Relaxed crystal structures

Cu2NiWS5 (Cmcm), relaxed in r2SCAN+rVV10:
{"group": "Cmcm", "cell": {"a": 3.747, "b": 6.119, "c": 26.488}, "sites": [["Cu", "8f", 0, 0.3307, 0.1361], ["Ni", "4c", 0, 0.9833, 0.25], ["W", "4a", 0, 0, 0], ["S", "4c", 0, 0.6393, 0.25], ["S", "8f", 0, 0.0112, 0.6639], ["S", "8f", 0, 0.343, 0.0502]]}

Cu2NiWS5 (I-42m), relaxed in r2SCAN+rVV10:
{"group": "I-42m", "cell": {"a": 5.376, "c": 49.804}, "sites": [["Ni", "2a", 0, 0, 0], ["Ni", "2b", 0, 0, 0.5], ["Ni", "4c", 0, 0.5, 0], ["W", "4e", 0, 0, 0.0972], ["W", "4e", 0, 0, 0.3009], ["Cu", "8h", 0, 0.5, 0.0973], ["Cu", "8h", 0, 0.5, 0.1991], ["S", "8i", 0.2504, 0.2504, 0.022], ["S", "8i", 0.2392, 0.2392, 0.1232], ["S", "8i", 0.24, 0.24, 0.9287], ["S", "8i", 0.2606, 0.2606, 0.225], ["S", "8i", 0.2606, 0.2606, 0.8269]]}

Cu2NiWS5 (P1), relaxed in r2SCAN+rVV10:
{"group": "P1", "cell": {"a": 6.37, "b": 6.376, "c": 18.428, "alpha": 91.52, "beta": 97.1, "gamma": 119.96}, "sites": [["Cu", "1a", 0, 0, 0], ["Cu", "1a", 0.0474, 0.6986, 0.0944], ["Cu", "1a", 0.1875, 0.4756, 0.4156], ["Cu", "1a", 0.3296, 0.6651, 0.0001], ["Cu", "1a", 0.3812, 0.366, 0.095], ["Cu", "1a", 0.5227, 0.1455, 0.4157], ["Cu", "1a", 0.6648, 0.3347, 0.9999], ["Cu", "1a", 0.7156, 0.0327, 0.0977], ["Ni", "1a", 0.1405, 0.1099, 0.3211], ["Ni", "1a", 0.4637, 0.7779, 0.3202], ["Ni", "1a", 0.8087, 0.4467, 0.3212], ["Ni", "1a", 0.848, 0.8079, 0.4075], ["W", "1a", 0.1693, 0.7398, 0.7062], ["W", "1a", 0.1708, 0.2404, 0.7062], ["W", "1a", 0.6704, 0.2409, 0.7061], ["W", "1a", 0.6706, 0.7412, 0.7062], ["S", "1a", 0.0488, 0.4354, 0.7918], ["S", "1a", 0.0492, 0.9367, 0.7919], ["S", "1a", 0.0681, 0.0439, 0.1301], ["S", "1a", 0.1208, 0.4294, 0.2871], ["S", "1a", 0.1902, 0.1408, 0.4445], ["S", "1a", 0.3125, 0.3216, 0.9643], ["S", "1a", 0.3981, 0.7097, 0.1306], ["S", "1a", 0.4574, 0.8782, 0.6206], ["S", "1a", 0.4582, 0.1041, 0.2871], ["S", "1a", 0.4597, 0.3796, 0.6206], ["S", "1a", 0.546, 0.8203, 0.4444], ["S", "1a", 0.5479, 0.9363, 0.7911], ["S", "1a", 0.549, 0.437, 0.7919], ["S", "1a", 0.6481, 0.989, 0.9688], ["S", "1a", 0.7334, 0.379, 0.13], ["S", "1a", 0.7861, 0.7675, 0.2895], ["S", "1a", 0.8698, 0.5001, 0.4445], ["S", "1a", 0.9585, 0.8782, 0.6205], ["S", "1a", 0.9586, 0.3771, 0.6206], ["S", "1a", 0.9787, 0.6543, 0.9638]]}

Cu2NiWS5 (Ibam), relaxed in r2SCAN+rVV10:
{"group": "Ibam", "cell": {"a": 5.381, "b": 9.877, "c": 28.342}, "sites": [["Cu", "4a", 0, 0, 0.25], ["Cu", "8i", 0.5, 0, 0.1524], ["Cu", "4d", 0.5, 0, 0], ["W", "8h", 0, 0, 0.1547], ["Ni", "8h", 0, 0, 0.0603], ["S", "8j", 0.1574, 0.1068, 0], ["S", "16k", 0.2303, 0.128, 0.1071], ["S", "16k", 0.7576, 0.1286, 0.2001]]}

NiS (Pmma), relaxed in r2SCAN+rVV10:
{"group": "Pmma", "cell": {"a": 4.968, "b": 3.02, "c": 4.467}, "sites": [["Ni", "2b", 0, 0.5, 0], ["S", "2e", 0.25, 0, 0.2345]]}

Cu2NiWS5 (P3), relaxed in r2SCAN+rVV10:
{"group": "P3", "cell": {"a": 6.501, "c": 33.731}, "sites": [["Ni", "1a", 0, 0, 0], ["Cu", "1c", "2/3", "1/3", 0.0174], ["Cu", "1b", "1/3", "2/3", 0.9808], ["S", "1b", "1/3", "2/3", 0.0467], ["S", "3d", 0.8462, 0.1534, 0.0431], ["S", "1c", "2/3", "1/3", 0.9519], ["S", "3d", 0.1525, 0.8477, 0.9565], ["Ni", "3d", 0.1699, 0.8365, 0.0831], ["Ni", "3d", 0.8358, 0.164, 0.9158], ["S", "1a", 0, 0, 0.1192], ["S", "3d", 0.4744, 0.5062, 0.1238], ["S", "1a", 0, 0, 0.8779], ["S", "3d", 0.5171, 0.4834, 0.8764], ["Cu", "1c", "2/3", "1/3", 0.144], ["Ni", "1b", "1/3", "2/3", 0.1699], ["Cu", "1a", 0, 0, 0.185], ["S", "3d", 0.2785, 0.922, 0.2141], ["Cu", "3d", 0.682, 0.114, 0.2082], ["S", "1b", "1/3", "2/3", 0.3069], ["S", "3d", 0.8315, 0.1649, 0.3069], ["W", "1c", "2/3", "1/3", 0.3525], ["W", "3d", 0.1676, 0.8338, 0.3524], ["S", "1b", "1/3", "2/3", 0.3981], ["S", "3d", 0.8327, 0.166, 0.398], ["S", "1c", "2/3", "1/3", 0.4902], ["S", "3d", 0.1658, 0.8323, 0.4902], ["W", "1b", "1/3", "2/3", 0.5359], ["W", "3d", 0.8343, 0.1678, 0.5358], ["S", "1c", "2/3", "1/3", 0.5815], ["S", "3d", 0.1638, 0.8309, 0.5813], ["Cu", "3d", 0.6726, 0.9981, 0.6706], ["S", "3d", 0.3418, 0.004, 0.6794], ["Cu", "1b", "1/3", "2/3", 0.7096], ["Cu", "1c", "2/3", "1/3", 0.7132], ["S", "1b", "1/3", "2/3", 0.7752], ["S", "1c", "2/3", "1/3", 0.7783], ["Cu", "3d", 0.4969, 0.504, 0.8106], ["Cu", "1b", "1/3", "2/3", 0.8604]]}

Cu2NiWS5 (P-421m), relaxed in r2SCAN+rVV10:
{"group": "P-42_1m", "cell": {"a": 5.378, "c": 49.696}, "sites": [["Ni", "2c", 0, 0.5, 0.0456], ["Ni", "2c", 0, 0.5, 0.9546], ["Ni", "4d", 0, 0, 0.0455], ["S", "4e", 0.2509, 0.7509, 0.0676], ["S", "4e", 0.7495, 0.2495, 0.9765], ["W", "2c", 0, 0.5, 0.1427], ["Cu", "4d", 0, 0, 0.1428], ["S", "4e", 0.2391, 0.7391, 0.1688], ["S", "4e", 0.7399, 0.2399, 0.8832], ["W", "2c", 0, 0.5, 0.7552], ["Cu", "4d", 0, 0, 0.2448], ["S", "4e", 0.2607, 0.7607, 0.2708], ["S", "4e", 0.7607, 0.2607, 0.7812], ["W", "2c", 0, 0.5, 0.3469], ["Cu", "4d", 0, 0, 0.3469], ["S", "4e", 0.2393, 0.7393, 0.3729], ["S", "4e", 0.7393, 0.2393, 0.6791], ["W", "2c", 0, 0.5, 0.551], ["Cu", "4d", 0, 0, 0.449], ["S", "4e", 0.2607, 0.7607, 0.475], ["S", "4e", 0.7607, 0.2607, 0.5771]]}

Cu2NiWS5 (P-3m1), relaxed in r2SCAN+rVV10:
{"group": "P-3m1", "cell": {"a": 6.635, "c": 30.299}, "sites": [["Cu", "1a", 0, 0, 0], ["Cu", "1b", 0, 0, 0.5], ["Cu", "2d", "2/3", "1/3", 0.0225], ["S", "2d", "1/3", "2/3", 0.0519], ["S", "6i", 0.8444, 0.1556, 0.0495], ["Ni", "6i", 0.1685, 0.8315, 0.0923], ["S", "2c", 0, 0, 0.1296], ["S", "6i", 0.4849, 0.5151, 0.1372], ["Cu", "2d", "2/3", "1/3", 0.1609], ["Ni", "2d", "1/3", "2/3", 0.1873], ["Cu", "2c", 0, 0, 0.1998], ["S", "2d", "2/3", "1/3", 0.2345], ["S", "6i", 0.1717, 0.8283, 0.2359], ["Cu", "6i", 0.8291, 0.1709, 0.2719], ["Cu", "2d", "1/3", "2/3", 0.2778], ["S", "2d", "1/3", "2/3", 0.348], ["S", "6i", 0.8329, 0.1671, 0.3462], ["W", "2d", "2/3", "1/3", 0.3963], ["W", "6i", 0.1659, 0.8341, 0.3965], ["S", "2d", "1/3", "2/3", 0.4463], ["S", "6i", 0.8357, 0.1643, 0.4467]]}

Cu2NiWS5 (C2), relaxed in r2SCAN+rVV10:
{"group": "C2", "cell": {"a": 5.365, "b": 26.981, "c": 5.051, "beta": 90.62}, "sites": [["Cu", "2a", 0, 0, 0], ["W", "2a", 0, 0.1006, 0], ["Cu", "2a", 0, 0.597, 0], ["Ni", "2a", 0, 0.1994, 0], ["Ni", "2a", 0, 0.7039, 0], ["Cu", "2a", 0, 0.7993, 0], ["W", "2a", 0, 0.9, 0], ["Cu", "2a", 0, 0.3993, 0], ["S", "4c", 0.2371, 0.0525, 0.2595], ["S", "4c", 0.7545, 0.1505, 0.2481], ["S", "4c", 0.2401, 0.248, 0.2204], ["S", "4c", 0.7403, 0.3519, 0.2551], ["S", "4c", 0.2606, 0.4481, 0.2528]]}

Cu2NiWS5 (P21/m), relaxed in r2SCAN+rVV10:
{"group": "P2_1/m", "cell": {"a": 5.528, "b": 3.237, "c": 32.905, "beta": 93.91}, "sites": [["Cu", "2e", 0.0758, 0.25, 0.0735], ["Cu", "2e", 0.1261, 0.25, 0.1898], ["Cu", "2e", 0.4294, 0.25, 0.8697], ["Cu", "2e", 0.7428, 0.25, 0.7163], ["Ni", "2e", 0.7046, 0.25, 0.0267], ["Ni", "2e", 0.7826, 0.25, 0.2344], ["W", "2e", 0.5454, 0.25, 0.405], ["W", "2e", 0.9558, 0.25, 0.5942], ["S", "2e", 0.1456, 0.25, 0.7206], ["S", "2e", 0.1848, 0.25, 0.8122], ["S", "2e", 0.229, 0.25, 0.9267], ["S", "2e", 0.2902, 0.25, 0.019], ["S", "2e", 0.2981, 0.25, 0.1313], ["S", "2e", 0.388, 0.25, 0.2445], ["S", "2e", 0.6003, 0.25, 0.5478], ["S", "2e", 0.6429, 0.25, 0.6426], ["S", "2e", 0.8619, 0.25, 0.359], ["S", "2e", 0.8966, 0.25, 0.4529]]}

Cu2NiWS5 (P21/m), relaxed in HSE06+D3:
{"group": "P2_1/m", "cell": {"a": 5.432, "b": 3.18, "c": 32.646, "beta": 93.85}, "sites": [["Cu", "2e", 0.0744, 0.25, 0.074], ["Cu", "2e", 0.1242, 0.25, 0.1924], ["Cu", "2e", 0.4313, 0.25, 0.8677], ["Cu", "2e", 0.7445, 0.25, 0.7102], ["Ni", "2e", 0.7043, 0.25, 0.0273], ["Ni", "2e", 0.7779, 0.25, 0.2381], ["W", "2e", 0.548, 0.25, 0.4084], ["W", "2e", 0.9536, 0.25, 0.5908], ["S", "2e", 0.1592, 0.25, 0.7165], ["S", "2e", 0.2007, 0.25, 0.8083], ["S", "2e", 0.2418, 0.25, 0.9264], ["S", "2e", 0.287, 0.25, 0.0184], ["S", "2e", 0.2854, 0.25, 0.1329], ["S", "2e", 0.3805, 0.25, 0.248], ["S", "2e", 0.5979, 0.25, 0.544], ["S", "2e", 0.6403, 0.25, 0.6392], ["S", "2e", 0.8644, 0.25, 0.3617], ["S", "2e", 0.8991, 0.25, 0.4566]]}

Cu2NiWS5 (Ibam), relaxed in HSE06+D3:
{"group": "Ibam", "cell": {"a": 5.393, "b": 9.453, "c": 28.17}, "sites": [["Cu", "4a", 0, 0, 0.25], ["Cu", "8i", 0.5, 0, 0.1511], ["Cu", "4d", 0.5, 0, 0], ["W", "8h", 0, 0, 0.1543], ["Ni", "8h", 0, 0, 0.0588], ["S", "8j", 0.159, 0.1151, 0], ["S", "16k", 0.225, 0.1331, 0.1063], ["S", "16k", 0.7587, 0.1331, 0.1995]]}
